Relaxed structures from a DFT study of these cases:
- bis(ethylcyclopentadienyl)ruthenium adsorbed on a full inhibitor layer of butyl(dimethylamino)dimethylsilane (bound by SiMe2(nBu)(NMe2) + H* → SiC6H15* + C2H7N; 2.1 per nm²) on amorphous SiO2 with 4.1 OH per nm²
- the reaction O-H* + Ru(EtCp)2 → O-Ru(EtCp)* + EtCpH (Ru(EtCp)2 = bis(ethylcyclopentadienyl)ruthenium) at a full inhibitor layer of butyl(dimethylamino)dimethylsilane (bound by SiMe2(nBu)(NMe2) + H* → SiC6H15* + C2H7N; 2.1 per nm²) on amorphous SiO2 with 4.1 OH per nm²
- the reaction O-[C6H15Si]* + Ru(EtCp)2 → O-Ru(EtCp)* + [C6H15Si]EtCp (Ru(EtCp)2 = bis(ethylcyclopentadienyl)ruthenium) at a full inhibitor layer of butyl(dimethylamino)dimethylsilane (bound by SiMe2(nBu)(NMe2) + H* → SiC6H15* + C2H7N; 2.1 per nm²) on amorphous SiO2 with 4.1 OH per nm²
- bis(ethylcyclopentadienyl)ruthenium adsorbed on a full inhibitor layer of butyl(dimethylamino)dimethylsilane (bound by SiMe2(nBu)(NMe2) + H* → SiC6H15* + C2H7N; 2.1 per nm²), less one molecule per cell, on amorphous SiO2 with 4.1 OH per nm²
- the reaction O-H* + Ru(EtCp)2 → O-Ru(EtCp)* + EtCpH (Ru(EtCp)2 = bis(ethylcyclopentadienyl)ruthenium) at a full inhibitor layer of butyl(dimethylamino)dimethylsilane (bound by SiMe2(nBu)(NMe2) + H* → SiC6H15* + C2H7N; 2.1 per nm²), less one molecule per cell, on amorphous SiO2 with 4.1 OH per nm²
- the reaction O-[C6H15Si]* + Ru(EtCp)2 → O-Ru(EtCp)* + [C6H15Si]EtCp (Ru(EtCp)2 = bis(ethylcyclopentadienyl)ruthenium) at a full inhibitor layer of butyl(dimethylamino)dimethylsilane (bound by SiMe2(nBu)(NMe2) + H* → SiC6H15* + C2H7N; 2.1 per nm²), less one molecule per cell, on amorphous SiO2 with 4.1 OH per nm²

They can include metastable forms and reference structures, such as a clean host or a free molecule. Learned potentials proposed many of the starting structures, and made any amorphous part.

A slab (C18H54O60Si32), relaxed in r2SCAN+rVV10 with the first 34 atoms held:
164
Lattice="12.0481 0 0 -0.1842 12.0409 0 0 0 30" pbc="T T F"
H 6.495 8.504 6
H 1.397 2.37 6.221
H 5.891 4.253 6.189
H 11.44 11.547 6.236
O 0.269 11.591 6.618
O 0.771 2.226 6.933
O 8.161 3.645 7.092
H 10.633 4.226 7.212
Si 6.606 3.958 7.436
Si 6.571 8.685 7.449
Si 0.771 0.764 7.654
O 7.192 10.182 7.744
H 2.94 4.14 7.884
Si 9.444 3.98 8.027
O 5.941 2.668 8.148
O 7.549 7.546 8.092
O 5.076 8.57 8.086
O 2.237 0.405 8.21
O 6.488 5.182 8.481
O 9.145 0.083 8.704
O 11.695 0.874 8.784
O 9.067 5.368 8.81
O 3.884 10.753 8.875
O 9.703 2.679 8.951
Si 7.654 6.183 8.968
Si 7.948 10.878 9.001
Si 3.326 0.06 9.346
Si 10.2 1.178 9.301
Si 4.285 9.267 9.312
O 8.806 9.659 9.647
O 2.968 8.441 9.835
O 6.863 11.426 10.101
O 5.329 9.28 10.562
O 2.308 11.819 10.685
Si 3.022 4.297 9.332
O 3.037 5.892 9.468
O 4.478 1.159 9.662
Si 5.37 2.51 9.666
O 4.386 3.737 9.996
O 1.804 3.606 10.151
O 7.312 6.46 10.522
Si 2.857 7.023 10.576
O 6.561 2.624 10.78
O 10.336 1.07 10.901
Si 9.189 9.474 11.216
O 1.407 6.797 11.265
O 11.735 3.235 11.548
O 10.67 10.018 11.468
O 4.13 7.04 11.594
Si 1.302 3.315 11.667
O 9.006 7.965 11.742
Si 7.092 11.485 11.707
Si 10.489 2.297 11.945
O 9.071 3.144 11.868
Si 4.965 8.409 11.922
O 7.971 0.849 12.027
Si 7.6 2.411 12.007
Si 7.656 7.089 11.965
Si 2.004 0.299 12.134
O 8.15 10.341 12.109
O 1.984 1.934 12.213
O 0.304 11.851 12.321
O 6.406 7.984 12.516
O 1.662 4.587 12.635
Si 1.142 6.135 12.726
O 5.85 11.355 12.734
Si 11.427 10.617 12.763
O 3.986 9.277 12.863
O 7.936 5.964 13.068
O 11.663 6.193 13.277
O 0.304 9.39 13.262
O 2.723 11.619 13.271
O 10.782 1.78 13.434
O 7.058 2.756 13.489
H 9.309 3.888 13.588
O 1.918 7.175 13.724
O 10.353 11.215 13.838
H 3.691 3.652 13.915
Si 3.361 10.29 13.964
Si 1.14 8.492 14.321
H 7.887 10.227 14.286
Si 5.94 11.318 14.393
Si 10.287 0.666 14.505
O 9.29 4.242 14.488
Si 8.555 5.685 14.54
O 8.733 1.003 14.774
Si 11.275 6.528 14.85
Si 7.371 1.894 14.866
C 4.077 3.785 14.927
H 4.88 4.524 14.878
O 9.681 6.807 14.916
O 2.282 9.486 14.882
O 7.129 10.332 14.872
O 4.542 10.741 14.949
O 6.214 0.769 14.977
H 1.263 3.166 15.047
H 5.601 8.08 15.103
H 4.518 2.836 15.24
H 4.5 6.702 15.291
O 0.024 7.887 15.329
H 2.534 5.152 15.598
O 7.423 5.637 15.676
O 11.766 5.318 15.756
C 5.155 7.393 15.826
O 11.125 0.747 15.862
C 2.965 4.186 15.888
H 2.352 2.14 15.953
C 1.87 3.126 15.958
H 7.39 3.768 16.077
O 7.291 2.81 16.177
H 10.536 9.654 16.227
H 4.536 7.995 16.497
H 1.256 10.942 16.561
Si 6.515 6.541 16.761
H 8.015 8.488 16.772
H 9.113 10.561 16.756
H 3.379 4.332 16.894
C 10.145 10.303 17.012
H 1.574 0.542 17.127
H 0.267 2.388 17.169
C 0.957 3.232 17.183
Si 11.144 11.857 17.239
H 9.751 3.566 17.299
Si 11.924 4.751 17.302
C 0.944 11.613 17.369
H 5.441 4.461 17.474
C 7.625 7.812 17.534
C 10.215 4.337 17.919
H 9.574 5.223 17.885
H 10.11 9.718 17.934
C 5.907 5.296 18.008
H 1.6 6.403 17.982
H 1.549 3.13 18.102
H 8.474 7.361 18.054
H 1.226 9.044 18.178
H 7.073 8.42 18.256
C 0.618 6.098 18.352
H -0.021 6.984 18.37
H 9.621 1.065 18.517
H 6.78 4.864 18.515
H 4.085 6.342 18.544
H 2.611 11.118 18.642
C 10.646 0.737 18.709
C 1.516 11.104 18.694
H 11.237 1.613 18.978
H 10.224 3.979 18.951
C 4.934 5.861 19.046
C 1.066 9.692 19.046
H -0.014 9.686 19.232
H 3.837 4.057 19.424
H 0.74 5.755 19.383
H 1.245 11.787 19.509
H 10.623 0.072 19.577
H 5.425 6.651 19.628
C 4.399 4.8 20.002
H 2.865 9.043 20.065
C 1.792 9.123 20.256
H 5.243 4.261 20.446
H 1.425 8.129 20.513
H 2.686 5.944 20.673
C 3.52 5.384 21.099
H 1.66 9.765 21.131
H 3.109 4.606 21.744
H 4.087 6.074 21.728

A slab (C18H54O60Si32), relaxed in r2SCAN+rVV10 with the first 34 atoms held:
164
Lattice="12.0481 0 0 -0.1842 12.0409 0 0 0 30" pbc="T T F"
H 6.495 8.504 6
H 1.397 2.37 6.221
H 5.891 4.253 6.189
H 11.44 11.547 6.236
O 0.269 11.591 6.618
O 0.771 2.226 6.933
O 8.161 3.645 7.092
H 10.633 4.226 7.212
Si 6.606 3.958 7.436
Si 6.571 8.685 7.449
Si 0.771 0.764 7.654
O 7.192 10.182 7.744
H 2.94 4.14 7.884
Si 9.444 3.98 8.027
O 5.941 2.668 8.148
O 7.549 7.546 8.092
O 5.076 8.57 8.086
O 2.237 0.405 8.21
O 6.488 5.182 8.481
O 9.145 0.083 8.704
O 11.695 0.874 8.784
O 9.067 5.368 8.81
O 3.884 10.753 8.875
O 9.703 2.679 8.951
Si 7.654 6.183 8.968
Si 7.948 10.878 9.001
Si 3.326 0.06 9.346
Si 10.2 1.178 9.301
Si 4.285 9.267 9.312
O 8.806 9.659 9.647
O 2.968 8.441 9.835
O 6.863 11.426 10.101
O 5.329 9.28 10.562
O 2.308 11.819 10.685
Si 3.018 4.294 9.332
O 3.01 5.887 9.483
O 4.475 1.162 9.662
Si 5.369 2.512 9.667
O 4.388 3.743 9.992
O 1.806 3.583 10.141
O 7.313 6.456 10.523
Si 2.845 7.028 10.584
O 6.558 2.624 10.784
O 10.338 1.07 10.9
Si 9.188 9.473 11.218
O 1.396 6.822 11.282
O 11.736 3.238 11.542
O 10.668 10.016 11.475
O 4.124 7.041 11.596
Si 1.304 3.31 11.659
O 9.005 7.963 11.741
Si 7.093 11.486 11.708
Si 10.488 2.302 11.937
O 9.072 3.149 11.855
Si 4.964 8.407 11.921
O 7.975 0.85 12.024
Si 7.604 2.412 12.005
Si 7.654 7.087 11.967
Si 2.004 0.297 12.134
O 8.151 10.342 12.109
O 1.982 1.932 12.216
O 0.305 11.847 12.323
O 6.404 7.982 12.514
O 1.666 4.595 12.61
Si 1.139 6.137 12.736
O 5.852 11.36 12.735
Si 11.428 10.614 12.769
O 3.986 9.277 12.861
O 7.929 5.965 13.075
O 11.671 6.17 13.314
O 0.307 9.387 13.265
O 2.724 11.618 13.272
O 10.776 1.785 13.426
O 7.079 2.756 13.492
H 9.313 3.896 13.587
O 1.918 7.167 13.742
O 10.36 11.216 13.849
H 3.76 4.394 14.004
Si 3.365 10.289 13.964
Si 1.143 8.493 14.33
H 7.913 10.266 14.322
H 4.326 2.767 14.384
Si 5.944 11.322 14.395
Si 10.293 0.674 14.503
O 9.302 4.25 14.487
Si 8.56 5.69 14.544
O 8.737 0.996 14.781
C 4.214 3.778 14.783
Si 7.378 1.894 14.872
Si 11.27 6.535 14.878
O 9.677 6.824 14.904
O 2.285 9.489 14.883
O 7.129 10.334 14.877
O 4.546 10.741 14.948
O 6.215 0.775 14.974
H 1.502 3.626 14.968
H 5.214 4.17 14.973
H 5.574 8.066 15.058
H 4.566 6.617 15.234
O 0.025 7.897 15.339
H 2.116 2.099 15.554
O 7.443 5.636 15.695
O 11.144 0.782 15.847
C 1.987 3.154 15.828
O 11.711 5.347 15.838
C 5.157 7.358 15.779
C 3.363 3.771 16.042
H 7.426 3.765 16.092
O 7.294 2.81 16.183
H 1.337 11.517 16.164
H 10.601 9.712 16.276
H 3.253 4.795 16.419
H 4.483 7.924 16.429
H 8.086 8.512 16.643
Si 6.545 6.591 16.747
H 3.877 3.21 16.833
H 0.229 2.58 16.92
H 9.231 10.555 17.009
C 1.071 3.265 17.05
C 10.299 10.339 17.116
H 2.126 6.56 17.186
C 1.062 11.632 17.219
Si 11.261 11.928 17.224
Si 0.253 4.918 17.324
C 7.658 7.902 17.44
H 1.757 0.502 17.554
H 5.403 4.609 17.6
H 1.064 9.517 17.675
H 2.637 10.27 17.797
C 1.361 6.292 17.919
H 1.595 2.939 17.958
H 8.479 7.469 18.017
H 10.417 9.745 18.026
C 1.573 10.427 18.014
H 10.134 4.011 18.09
C 5.951 5.429 18.075
H 0.769 7.19 18.116
H 7.1 8.573 18.098
H 9.808 1.25 18.454
C 10.85 4.74 18.479
H 6.821 4.963 18.556
H 10.331 5.695 18.601
H 4.286 6.699 18.648
C 10.81 0.871 18.675
H 1.868 6.014 18.846
H 11.445 1.723 18.92
C 5.068 6.102 19.133
H 11.162 4.406 19.472
H 3.75 4.451 19.486
C 1.393 10.576 19.52
H 10.737 0.243 19.566
H 5.666 6.811 19.718
H 0.328 10.691 19.755
H 1.875 11.505 19.846
H 1.452 8.47 20.028
C 4.398 5.109 20.077
H 3.023 9.262 20.089
C 1.959 9.398 20.301
H 5.162 4.461 20.52
H 2.86 6.482 20.757
C 3.593 5.788 21.177
H 1.847 9.534 21.378
H 3.053 5.064 21.79
H 4.242 6.368 21.838

A slab (C32H72O60RuSi32), relaxed in r2SCAN+rVV10 with the first 34 atoms held:
197
Lattice="12.0481 0 0 -0.1842 12.0409 0 0 0 32.5" pbc="T T F"
H 6.495 8.504 6
H 1.397 2.37 6.221
H 5.891 4.253 6.189
H 11.44 11.547 6.236
O 0.269 11.591 6.618
O 0.771 2.226 6.933
O 8.161 3.645 7.092
H 10.633 4.226 7.212
Si 6.606 3.958 7.436
Si 6.571 8.685 7.449
Si 0.771 0.764 7.654
O 7.192 10.182 7.744
H 2.94 4.14 7.884
Si 9.444 3.98 8.027
O 5.941 2.668 8.148
O 7.549 7.546 8.092
O 5.076 8.57 8.086
O 2.237 0.405 8.21
O 6.488 5.182 8.481
O 9.145 0.083 8.704
O 11.695 0.874 8.784
O 9.067 5.368 8.81
O 3.884 10.753 8.875
O 9.703 2.679 8.951
Si 7.654 6.183 8.968
Si 7.948 10.878 9.001
Si 3.326 0.06 9.347
Si 10.2 1.178 9.301
Si 4.285 9.267 9.312
O 8.806 9.659 9.647
O 2.968 8.441 9.835
O 6.863 11.426 10.101
O 5.329 9.28 10.562
O 2.308 11.819 10.685
Si 3.007 4.292 9.329
O 2.965 5.883 9.499
O 4.471 1.166 9.661
Si 5.365 2.518 9.671
O 4.38 3.751 9.988
O 1.792 3.556 10.113
O 7.33 6.449 10.528
Si 2.816 7.034 10.591
O 6.534 2.626 10.809
O 10.318 1.065 10.905
Si 9.18 9.49 11.225
O 1.353 6.849 11.284
O 11.724 3.224 11.526
O 10.643 10.064 11.519
Si 1.288 3.306 11.632
O 4.104 7.035 11.593
O 9.008 7.98 11.744
Si 7.081 11.496 11.698
O 9.056 3.162 11.804
Si 10.458 2.316 11.927
Si 4.965 8.393 11.913
Si 7.597 2.438 12.027
Si 7.676 7.075 11.975
Si 1.993 0.307 12.128
O 7.93 0.861 12.077
O 8.14 10.358 12.113
O 1.982 1.943 12.206
O 0.286 11.887 12.339
O 6.401 7.949 12.509
O 1.638 4.611 12.558
Si 1.103 6.143 12.733
O 5.797 11.31 12.654
O 3.982 9.269 12.845
Si 11.4 10.669 12.812
O 8.009 5.964 13.077
O 0.279 9.437 13.3
O 2.708 11.617 13.265
O 10.712 1.838 13.439
H 3.82 4.478 13.401
O 11.672 6.109 13.409
O 7.163 2.84 13.522
H 4.477 2.876 13.739
O 1.89 7.189 13.717
H 9.269 3.832 13.803
Si 3.359 10.284 13.939
O 10.357 11.287 13.919
C 4.378 3.893 14.129
H 5.378 4.318 14.205
Si 1.127 8.513 14.325
H 7.923 10.369 14.303
Si 5.911 11.352 14.3
Si 10.256 0.755 14.556
Si 8.535 5.726 14.6
H 1.714 3.609 14.681
O 9.281 4.286 14.652
O 6.153 0.827 14.774
O 7.119 10.412 14.834
O 8.708 1.063 14.884
Si 7.315 1.96 14.923
O 2.304 9.472 14.868
O 4.54 10.763 14.916
Si 11.283 6.525 14.969
O 9.696 6.814 14.998
H 5.629 8.317 14.971
H 4.578 6.897 15.074
H 2.442 2.155 15.306
O 0.023 7.92 15.35
C 2.323 3.229 15.504
C 3.692 3.896 15.484
O 7.339 5.862 15.644
C 5.143 7.627 15.661
H 3.589 4.931 15.818
O 11.14 0.915 15.893
O 11.756 5.424 16.039
H 2.538 6.712 16.093
O 7.061 2.799 16.228
H 4.347 3.411 16.217
H 4.439 8.203 16.265
H 0.23 10.154 16.282
H 1.297 11.544 16.266
H 4.424 1.134 16.618
H 7.784 8.873 16.599
Si 6.466 6.815 16.672
H 0.685 2.797 16.839
C 1.57 3.442 16.819
H 9.514 10.382 16.821
C 0.621 10.963 16.906
C 2.135 6.542 17.089
H 6.09 11.261 17.116
Si 0.903 5.151 17.165
Si 11.413 0.037 17.288
H 9.378 1.949 17.312
H 8.345 4.501 17.384
H 1.667 7.469 17.426
C 7.593 8.127 17.372
H 4.929 5.142 17.545
C 4.9 0.949 17.568
C 9.664 11.116 17.618
H 8.776 11.756 17.639
H 2.19 3.129 17.671
H 8.556 7.729 17.696
H 2.24 9.769 17.683
H 10.025 4.355 17.792
H 2.977 6.33 17.751
C 5.735 12.011 17.806
C 5.735 5.722 18.008
Ru 6.835 1.857 18.052
C 8.91 2.53 18.093
C 9.024 4.034 18.105
C 1.406 10.365 18.075
H 7.134 8.647 18.219
H 6.465 4.973 18.332
H 0.025 8.747 18.389
H 9.71 10.56 18.558
C 11.897 1.132 18.723
H 0.915 1.364 18.688
C 4.788 1.741 18.735
H 1.866 11.167 18.668
H 11.342 2.067 18.776
H 4.169 2.622 18.848
C 0.225 5.209 18.906
H 4.51 7.268 18.936
C 0.561 9.489 18.995
H 11.706 6.129 19.063
C 6.354 0.111 19.167
H 11.648 4.365 19.197
C 5.196 6.463 19.235
C 8.607 2.088 19.388
H 8.038 6.388 19.391
C 8.726 4.397 19.535
H 11.835 10.099 19.474
H 1.077 5.241 19.594
H 2.143 8.147 19.608
H 11.71 0.589 19.655
H 3.616 5.084 19.705
H 6.908 11.531 19.653
H 8.832 1.106 19.783
C 5.665 1.215 19.754
H 6.015 6.963 19.765
H 9.695 6.244 19.874
C 8.704 5.8 20.03
C 1.389 8.792 20.065
C 8.474 3.274 20.241
C 4.484 5.53 20.208
H 5.159 4.696 20.435
H 0.772 8.172 20.719
H 1.914 9.52 20.688
C 5.693 1.635 21.184
H 5.668 2.726 21.252
H 8.216 3.237 21.291
H 3.362 7.039 21.291
H 3.562 1.37 21.513
C 8.292 5.958 21.486
C 4.046 6.213 21.496
H 6.632 1.312 21.64
H 7.29 5.555 21.653
H 8.283 7.01 21.775
C 4.507 1.041 21.949
H 4.343 11.992 21.908
H 4.907 6.623 22.029
H 8.979 5.432 22.151
H 3.537 5.519 22.169
H 4.524 1.344 22.997

A slab (C25H62O60RuSi32), relaxed in r2SCAN+rVV10 with the first 34 atoms held:
180
Lattice="12.0481 0 0 -0.1842 12.0409 0 0 0 32.5" pbc="T T F"
H 6.495 8.504 6
H 1.397 2.37 6.221
H 5.891 4.253 6.189
H 11.44 11.547 6.236
O 0.269 11.591 6.618
O 0.771 2.226 6.933
O 8.161 3.645 7.092
H 10.633 4.226 7.212
Si 6.606 3.958 7.436
Si 6.571 8.685 7.449
Si 0.771 0.764 7.654
O 7.192 10.182 7.744
H 2.94 4.14 7.884
Si 9.444 3.98 8.027
O 5.941 2.668 8.148
O 7.549 7.546 8.092
O 5.076 8.57 8.086
O 2.237 0.405 8.21
O 6.488 5.182 8.481
O 9.145 0.083 8.704
O 11.695 0.874 8.784
O 9.067 5.368 8.81
O 3.884 10.753 8.875
O 9.703 2.679 8.951
Si 7.654 6.183 8.968
Si 7.948 10.878 9.001
Si 3.326 0.06 9.347
Si 10.2 1.178 9.301
Si 4.285 9.267 9.312
O 8.806 9.659 9.647
O 2.968 8.441 9.835
O 6.863 11.426 10.101
O 5.329 9.28 10.562
O 2.308 11.819 10.685
Si 3.016 4.296 9.331
O 3.022 5.891 9.47
O 4.476 1.161 9.662
Si 5.37 2.513 9.67
O 4.381 3.739 9.994
O 1.797 3.602 10.149
O 7.31 6.467 10.517
Si 2.853 7.024 10.577
O 6.549 2.628 10.796
O 10.319 1.065 10.904
Si 9.19 9.478 11.216
O 1.402 6.809 11.269
O 11.727 3.221 11.546
O 10.671 10.026 11.471
O 4.132 7.034 11.589
Si 1.293 3.313 11.663
O 9.008 7.971 11.74
Si 7.089 11.484 11.703
Si 10.47 2.297 11.945
O 9.06 3.144 11.86
Si 4.973 8.399 11.92
Si 7.586 2.427 12.032
Si 7.667 7.079 11.964
Si 1.998 0.302 12.131
O 7.931 0.855 12.065
O 8.16 10.354 12.108
O 1.985 1.938 12.214
O 0.294 11.869 12.324
O 6.409 7.965 12.522
O 1.638 4.594 12.628
Si 1.124 6.143 12.725
O 5.828 11.297 12.694
Si 11.416 10.634 12.767
O 3.982 9.257 12.865
O 7.985 5.935 13.031
O 11.645 6.208 13.278
O 0.306 9.416 13.266
O 2.714 11.61 13.267
O 10.753 1.788 13.441
O 7.082 2.808 13.516
H 9.297 3.862 13.681
O 1.899 7.175 13.732
H 3.702 3.921 13.848
O 10.337 11.226 13.844
Si 3.356 10.279 13.953
Si 1.128 8.501 14.321
H 7.903 10.273 14.344
Si 5.926 11.325 14.345
Si 10.256 0.677 14.513
Si 8.525 5.692 14.545
O 9.275 4.254 14.563
O 6.175 0.797 14.849
O 8.712 1.024 14.815
Si 11.255 6.55 14.848
Si 7.344 1.933 14.905
H 1.281 3.288 14.927
C 4.091 3.811 14.862
O 9.664 6.812 14.927
O 2.284 9.479 14.883
O 7.112 10.365 14.888
O 4.538 10.745 14.935
H 4.44 2.782 14.972
H 4.964 4.46 14.956
O 0 7.916 15.326
H 5.377 8.14 15.363
H 4.376 6.687 15.48
O 7.328 5.8 15.583
H 2.276 2.113 15.75
C 1.859 3.125 15.842
H 2.634 5.136 15.763
O 11.782 5.359 15.762
O 11.112 0.744 15.865
C 3.016 4.116 15.897
C 5.013 7.369 16.047
O 7.214 2.814 16.218
H 10.442 9.672 16.345
H 1.242 10.919 16.399
H 4.076 0.793 16.636
Si 6.493 6.525 16.792
H 4.395 7.873 16.796
H 7.941 8.498 16.842
H 0.167 2.393 16.922
H 3.453 4.084 16.904
H 9.082 10.665 16.88
H 1.608 0.504 17.001
C 0.913 3.178 17.045
C 10.109 10.367 17.119
C 0.989 11.568 17.243
Si 11.196 11.875 17.236
H 9.715 3.749 17.311
Si -0.068 4.745 17.277
H 6.223 11.58 17.257
H 5.425 4.422 17.53
C 4.633 0.902 17.554
C 7.58 7.802 17.602
Ru 6.128 2.316 17.808
C 5.871 0.25 17.869
H 1.772 6.298 17.884
H 1.454 2.946 17.972
C 10.284 4.407 17.974
H 1.345 8.972 17.973
C 6.004 5.212 18.053
H 9.724 5.341 18.074
H 8.452 7.361 18.093
H 10.074 9.816 18.062
C 0.821 5.998 18.332
H 7.032 8.387 18.345
H 2.734 11.042 18.393
H 6.923 4.769 18.471
H 0.219 6.9 18.47
C 1.644 11.024 18.514
H 9.969 1.379 18.57
C 10.898 0.83 18.741
C 4.278 1.732 18.676
H 3.402 2.361 18.732
H 4.219 6.225 18.714
C 1.227 9.602 18.862
H 11.667 1.553 19.016
H 10.332 3.943 18.963
H 0.159 9.576 19.11
C 6.292 0.709 19.168
C 5.148 5.846 19.157
H 8.073 11.972 19.166
H 1.035 5.585 19.322
H 1.43 11.686 19.364
H 5.671 6.728 19.549
H 10.743 0.168 19.598
C 5.286 1.598 19.669
H 3.097 8.969 19.755
C 7.499 0.227 19.895
H 4.213 4.096 19.964
C 2.036 9.026 20.016
H 6.553 10.26 20.207
C 4.791 4.947 20.332
H 1.704 8.021 20.279
H 7.928 1.04 20.49
H 5.326 2.115 20.614
H 5.711 4.532 20.758
C 6.976 11.077 20.795
H 1.951 9.654 20.907
H 3.07 6.084 20.99
H 7.868 10.705 21.301
C 4 5.686 21.402
H 6.242 11.356 21.553
H 4.568 6.53 21.799
H 3.743 5.033 22.238

A slab (C26H58O60RuSi31), relaxed in r2SCAN+rVV10 with the first 34 atoms held:
176
Lattice="12.0481 0 0 -0.1842 12.0409 0 0 0 30" pbc="T T F"
H 6.495 8.504 6
H 1.397 2.37 6.221
H 5.891 4.253 6.189
H 11.44 11.547 6.236
O 0.269 11.591 6.618
O 0.771 2.226 6.933
O 8.161 3.645 7.092
H 10.633 4.226 7.212
Si 6.606 3.958 7.436
Si 6.571 8.685 7.449
Si 0.771 0.764 7.654
O 7.192 10.182 7.744
H 2.94 4.14 7.884
Si 9.444 3.98 8.027
O 5.941 2.668 8.148
O 7.549 7.546 8.092
O 5.076 8.57 8.086
O 2.237 0.405 8.21
O 6.488 5.182 8.481
O 9.145 0.083 8.704
O 11.695 0.874 8.784
O 9.067 5.368 8.81
O 3.884 10.753 8.875
O 9.703 2.679 8.951
Si 7.654 6.183 8.968
Si 7.948 10.878 9.001
Si 3.326 0.06 9.346
Si 10.2 1.178 9.301
Si 4.285 9.267 9.312
O 8.806 9.659 9.647
O 2.968 8.441 9.835
O 6.863 11.426 10.101
O 5.329 9.28 10.562
O 2.308 11.819 10.685
Si 3.014 4.302 9.329
O 3.014 5.896 9.478
O 4.47 1.163 9.658
Si 5.361 2.514 9.666
O 4.379 3.746 9.988
O 1.795 3.608 10.14
O 7.306 6.46 10.518
Si 2.843 7.029 10.584
O 6.522 2.613 10.805
O 10.348 1.095 10.899
Si 9.175 9.472 11.222
O 1.394 6.815 11.285
O 11.714 3.292 11.522
O 10.649 10.024 11.498
O 4.117 7.045 11.603
O 9.034 3.178 11.739
Si 1.278 3.328 11.65
Si 7.093 11.502 11.706
O 8.996 7.962 11.751
Si 10.446 2.371 11.905
Si 4.968 8.406 11.922
O 7.977 0.86 12.034
Si 7.612 2.432 11.994
Si 7.658 7.064 11.967
Si 1.996 0.307 12.125
O 8.137 10.344 12.113
O 1.949 1.941 12.194
O 0.304 11.847 12.318
O 6.403 7.956 12.519
O 1.656 4.593 12.628
Si 1.14 6.139 12.742
O 5.848 11.371 12.732
Si 11.427 10.623 12.778
O 3.995 9.285 12.867
O 7.951 5.908 13.039
O 11.673 6.167 13.335
O 0.306 9.388 13.26
O 2.725 11.636 13.267
O 10.75 1.827 13.382
O 7.124 2.761 13.501
H 3.739 3.846 13.689
O 1.918 7.18 13.74
H 4.48 2.25 13.829
O 10.399 11.237 13.893
Si 3.366 10.307 13.958
Si 1.146 8.506 14.325
H 7.88 10.21 14.25
C 4.116 3.105 14.397
Si 5.953 11.317 14.388
Si 10.335 0.723 14.479
O 9.346 4.227 14.507
Si 8.566 5.654 14.513
O 8.781 0.981 14.823
H 5.28 7.756 14.836
O 7.128 10.302 14.847
Si 7.423 1.884 14.861
H 2.239 2.153 14.889
H 4.974 3.549 14.908
Si 11.241 6.577 14.873
O 9.642 6.837 14.87
O 2.281 9.51 14.884
O 4.547 10.757 14.947
O 6.266 0.759 14.986
H 4.413 6.215 14.96
H 10.112 4.152 15.092
H 2.069 4.592 15.309
O 0.024 7.905 15.333
C 3.043 2.702 15.394
C 4.896 7.008 15.534
O 7.393 5.594 15.612
O 11.287 0.998 15.75
O 11.586 5.373 15.883
H 3.463 2.015 16.137
H 7.414 3.761 16.053
C 2.438 3.913 16.09
H 4.135 7.501 16.145
O 7.346 2.802 16.178
H -0.109 10.702 16.235
H 11.166 0.475 16.566
H 0.668 2.798 16.622
H 3.223 4.468 16.614
Si 6.296 6.402 16.588
H 1.999 11.677 16.625
H 7.362 8.627 16.653
H 9.549 9.547 16.687
C 1.301 3.576 17.065
H 2.107 6.706 17.102
C 11.617 10.259 17.166
H 5.447 4.231 17.354
Si 0.257 5.085 17.369
C 7.181 7.831 17.378
C 10.358 9.628 17.396
H 8.98 1.219 17.559
C 2.153 11.823 17.696
H 3.385 0.052 17.838
C 1.327 6.53 17.847
H 8.14 7.511 17.79
C 5.787 5.14 17.866
H 1.713 0.623 18.004
H 1.704 3.16 17.996
H 0.748 7.449 17.957
H 10.187 4.124 18.228
H 6.587 8.255 18.193
H 2.439 9.741 18.151
H 11.464 2.031 18.263
H 7.836 4.563 18.284
C 0.373 10.142 18.343
H 4.918 5.516 18.421
C 9.494 0.982 18.479
C 1.8 10.569 18.486
C 10.905 4.871 18.575
H 10.372 5.818 18.699
C 10.372 9.112 18.727
C 6.917 4.785 18.84
H 1.821 6.324 18.802
Ru 10.591 11.274 18.815
C 10.804 1.417 18.855
H 6.459 2.712 19.107
H 9.562 8.593 19.218
C 11.638 9.433 19.309
H 7.151 5.658 19.463
H 2.022 10.717 19.547
C 8.972 0.21 19.558
H 11.254 4.553 19.561
H 7.82 11.773 19.583
C 6.607 3.594 19.739
C 11.096 0.93 20.167
H 1.115 1.378 20.257
H 8.663 3.137 20.253
H 5.656 3.771 20.255
H -0.089 9.175 20.307
C 9.954 0.178 20.595
C 7.711 3.331 20.754
C 0.282 1.244 20.954
H 0.141 2.213 21.449
H 7.489 2.463 21.378
H 7.849 4.193 21.412
H 0.581 11.258 21.531
H 9.669 11.705 21.539
C 0.642 0.196 21.998
H 1.572 0.456 22.507
H 11.912 0.108 22.758
